Relaxed structures from a DFT study of the etch step Br2(g) → Br (on 1 N) + Br (on 1 Si), with the surface's N-Si parted (Br2 breaking its Br-Br bond) on bare β-Si3N4(10-10)

They can include metastable forms, forms that only their symmetry keeps from distorting, and reference structures, such as a clean host or a free molecule. Many lattices were held, and may come from another functional. Learned potentials proposed many of the starting structures, and made any amorphous part.

A slab (12 H, 48 N and 36 Si atoms), relaxed in r2SCAN+rVV10 with the first 48 atoms held:
96
Lattice="11.5584 0 0 -1.5723 11.451 0 0 0 22.5" pbc="T T F"
H 10.957 0.417 6
H 8.768 2.325 6
H 6.58 4.234 6
H 4.391 6.142 6
H 2.203 8.051 6
H 0.014 9.96 6
H 4.838 0.961 7.159
H 2.649 2.869 7.159
H 0.461 4.778 7.159
H 9.831 6.686 7.159
H 7.642 8.595 7.159
H 5.454 10.504 7.159
Si 10.872 0.317 7.477
Si 8.683 2.225 7.477
Si 6.495 4.134 7.477
Si 4.306 6.042 7.477
Si 2.118 7.951 7.477
Si -0.071 9.859 7.477
N 5.232 0.477 7.955
N 9.247 0.663 7.975
N 3.044 2.386 7.955
N 7.058 2.571 7.975
N 0.855 4.294 7.955
N 4.87 4.48 7.975
N 10.225 6.203 7.955
N 2.681 6.388 7.975
N 8.037 8.111 7.955
N 0.493 8.297 7.975
N 5.848 10.02 7.955
N 9.863 10.205 7.975
N 0.355 1.511 8.179
N 9.725 3.42 8.179
N 7.536 5.328 8.179
N 5.348 7.237 8.179
N 3.159 9.145 8.179
N 0.971 11.054 8.179
Si 1.998 1.187 8.629
Si -0.191 3.095 8.629
Si 9.18 5.003 8.629
Si 6.991 6.912 8.629
Si 4.803 8.82 8.629
Si 2.614 10.729 8.629
Si 6.138 1.516 8.997
Si 3.95 3.425 8.997
Si 1.761 5.333 8.997
Si -0.427 7.242 8.997
Si 8.943 9.15 8.997
Si 6.754 11.059 8.997
N 7.275 0.605 9.902
N 5.066 2.518 9.904
N 2.898 4.423 9.902
N 0.69 6.335 9.904
N 10.079 8.239 9.902
N 7.871 10.152 9.904
N -0.037 3.244 10.359
N 7.144 7.062 10.36
N 2.767 10.879 10.36
N 1.973 1.135 10.471
N 9.153 4.951 10.471
N 4.778 8.77 10.47
Si 3.47 0.561 11.399
Si 1.2 2.538 11.399
Si 10.651 4.378 11.399
Si 8.381 6.355 11.4
Si 6.273 8.196 11.398
Si 4.005 10.172 11.398
Si 7.386 0.757 11.648
Si 3.009 4.573 11.648
Si 10.19 8.391 11.648
Si 5.218 2.645 11.65
Si 0.84 6.462 11.65
Si 8.022 10.28 11.65
Si 8.084 3.732 11.824
Si 3.706 7.547 11.828
Si -0.669 11.365 11.825
N 6.977 2.475 11.863
N 2.599 6.291 11.863
N 9.782 10.109 11.863
N 9.103 0.492 12.008
N 4.726 4.309 12.007
N 0.348 8.126 12.007
Si 10.162 1.695 12.303
Si 5.785 5.512 12.303
Si 1.408 9.329 12.302
N 0.22 1.369 12.357
N 4.275 1.551 12.38
N 9.62 3.252 12.355
N 2.073 3.471 12.377
N 7.401 5.186 12.357
N -0.106 5.369 12.38
N 5.243 7.069 12.355
N 9.252 7.291 12.377
N 3.025 9.003 12.357
N 7.076 9.187 12.379
N 0.866 10.886 12.355
N 4.877 11.106 12.376

A slab (2 Br, 12 H, 48 N and 36 Si atoms), relaxed in r2SCAN+rVV10 with the first 48 atoms held:
98
Lattice="11.5584 0 0 -1.5723 11.451 0 0 0 22.5" pbc="T T F"
H 10.957 0.417 6
H 8.768 2.325 6
H 6.58 4.234 6
H 4.391 6.142 6
H 2.203 8.051 6
H 0.014 9.96 6
H 4.838 0.961 7.159
H 2.649 2.869 7.159
H 0.461 4.778 7.159
H 9.831 6.686 7.159
H 7.642 8.595 7.159
H 5.454 10.504 7.159
Si 10.872 0.317 7.477
Si 8.683 2.225 7.477
Si 6.495 4.134 7.477
Si 4.306 6.042 7.477
Si 2.118 7.951 7.477
Si -0.071 9.859 7.477
N 5.232 0.477 7.955
N 9.247 0.663 7.975
N 3.044 2.386 7.955
N 7.058 2.571 7.975
N 0.855 4.294 7.955
N 4.87 4.48 7.975
N 10.225 6.203 7.955
N 2.681 6.388 7.975
N 8.037 8.111 7.955
N 0.493 8.297 7.975
N 5.848 10.02 7.955
N 9.863 10.205 7.975
N 0.355 1.511 8.179
N 9.725 3.42 8.179
N 7.536 5.328 8.179
N 5.348 7.237 8.179
N 3.159 9.145 8.179
N 0.971 11.054 8.179
Si 1.998 1.187 8.629
Si -0.191 3.095 8.629
Si 9.18 5.003 8.629
Si 6.991 6.912 8.629
Si 4.803 8.82 8.629
Si 2.614 10.729 8.629
Si 6.138 1.516 8.997
Si 3.95 3.425 8.997
Si 1.761 5.333 8.997
Si -0.427 7.242 8.997
Si 8.943 9.15 8.997
Si 6.754 11.059 8.997
N 7.284 0.619 9.903
N 5.051 2.499 9.929
N 2.904 4.431 9.914
N 0.677 6.32 9.91
N 10.069 8.235 9.92
N 7.879 10.154 9.925
N 2.776 10.897 10.342
N 2.108 1.275 10.379
N -0.049 3.2 10.367
N 7.121 7.051 10.358
N 4.785 8.8 10.445
N 9.129 4.918 10.477
Si 3.34 0.452 11.293
Si 1.225 2.472 11.35
Si 10.655 4.351 11.403
Si 8.349 6.339 11.395
Si 6.211 8.177 11.375
Si 3.947 10.125 11.403
Si 7.363 0.728 11.648
Si 5.261 2.691 11.621
Si 2.96 4.543 11.668
Si 0.806 6.48 11.671
Si 10.206 8.32 11.687
Si 7.962 10.222 11.684
Si 8.088 3.728 11.801
N 6.971 2.462 11.88
N 2.553 6.244 11.923
Si 3.625 7.518 11.91
N 9.072 0.453 12.035
N 0.347 8.127 12.031
N 9.692 9.998 12.031
N 4.693 4.275 12.057
Si 10.143 1.665 12.25
Si -0.777 11.202 12.206
N 0.207 1.308 12.332
N 4.246 1.518 12.29
N 9.611 3.22 12.343
N 7.366 5.162 12.341
Si 5.754 5.495 12.313
N 5.192 7.038 12.332
N 2.971 8.988 12.337
N 2.071 3.388 12.379
N -0.102 5.335 12.381
N 9.235 7.228 12.389
N 6.988 9.15 12.396
N 0.839 10.852 12.35
N 4.79 11.128 12.358
Si 1.347 9.24 12.822
Br 4.181 1.461 14.151
Br 1.138 9.114 15.011

A slab (2 Br, 12 H, 48 N and 36 Si atoms), relaxed in r2SCAN+rVV10 with the first 48 atoms held:
98
Lattice="11.5584 0 0 -1.5723 11.451 0 0 0 22.5" pbc="T T F"
H 10.957 0.417 6
H 8.768 2.325 6
H 6.58 4.234 6
H 4.391 6.142 6
H 2.203 8.051 6
H 0.014 9.96 6
H 4.838 0.961 7.159
H 2.649 2.869 7.159
H 0.461 4.778 7.159
H 9.831 6.686 7.159
H 7.642 8.595 7.159
H 5.454 10.504 7.159
Si 10.872 0.317 7.477
Si 8.683 2.225 7.477
Si 6.495 4.134 7.477
Si 4.306 6.042 7.477
Si 2.118 7.951 7.477
Si -0.071 9.859 7.477
N 5.232 0.477 7.955
N 9.247 0.663 7.975
N 3.044 2.386 7.955
N 7.058 2.571 7.975
N 0.855 4.294 7.955
N 4.87 4.48 7.975
N 10.225 6.203 7.955
N 2.681 6.388 7.975
N 8.037 8.111 7.955
N 0.493 8.297 7.975
N 5.848 10.02 7.955
N 9.863 10.205 7.975
N 0.355 1.511 8.179
N 9.725 3.42 8.179
N 7.536 5.328 8.179
N 5.348 7.237 8.179
N 3.159 9.145 8.179
N 0.971 11.054 8.179
Si 1.998 1.187 8.629
Si -0.191 3.095 8.629
Si 9.18 5.003 8.629
Si 6.991 6.912 8.629
Si 4.803 8.82 8.629
Si 2.614 10.729 8.629
Si 6.138 1.516 8.997
Si 3.95 3.425 8.997
Si 1.761 5.333 8.997
Si -0.427 7.242 8.997
Si 8.943 9.15 8.997
Si 6.754 11.059 8.997
N 7.253 0.583 9.928
N 5.078 2.53 9.905
N 2.897 4.43 9.923
N 0.687 6.326 9.922
N 10.068 8.228 9.907
N 7.883 10.165 9.915
N 2.787 10.888 10.341
N 2.001 1.144 10.447
N -0.045 3.221 10.357
N 7.1 7.041 10.367
N 4.901 8.917 10.38
N 9.122 4.924 10.477
Si 3.917 10.028 11.295
Si 3.431 0.495 11.403
Si 1.189 2.475 11.377
Si 10.637 4.345 11.394
Si 8.353 6.355 11.403
Si 6.206 8.207 11.352
Si 7.423 0.805 11.62
Si 5.191 2.617 11.651
Si 2.96 4.508 11.682
Si 0.768 6.468 11.69
Si 10.214 8.361 11.667
Si 8 10.228 11.667
Si 8.079 3.734 11.805
N 6.965 2.467 11.881
N 9.743 10.058 11.92
Si -0.686 11.282 11.901
N 4.691 4.273 12.037
N 2.503 6.189 12.031
N 0.35 8.125 12.03
N 9.071 0.455 12.056
Si 3.561 7.421 12.207
N 0.195 1.316 12.332
Si 10.148 1.662 12.312
N 9.599 3.213 12.339
N 7.371 5.172 12.348
Si 5.756 5.489 12.253
N 5.184 7.048 12.334
N 0.858 10.83 12.334
N 4.844 11.077 12.288
N 4.304 1.469 12.361
N 2.05 3.38 12.392
N -0.164 5.342 12.392
N 9.22 7.288 12.375
N 2.996 8.973 12.353
N 6.995 9.174 12.38
Si 1.326 9.258 12.822
Br 4.806 11.001 14.149
Br 1.232 9.034 15.011
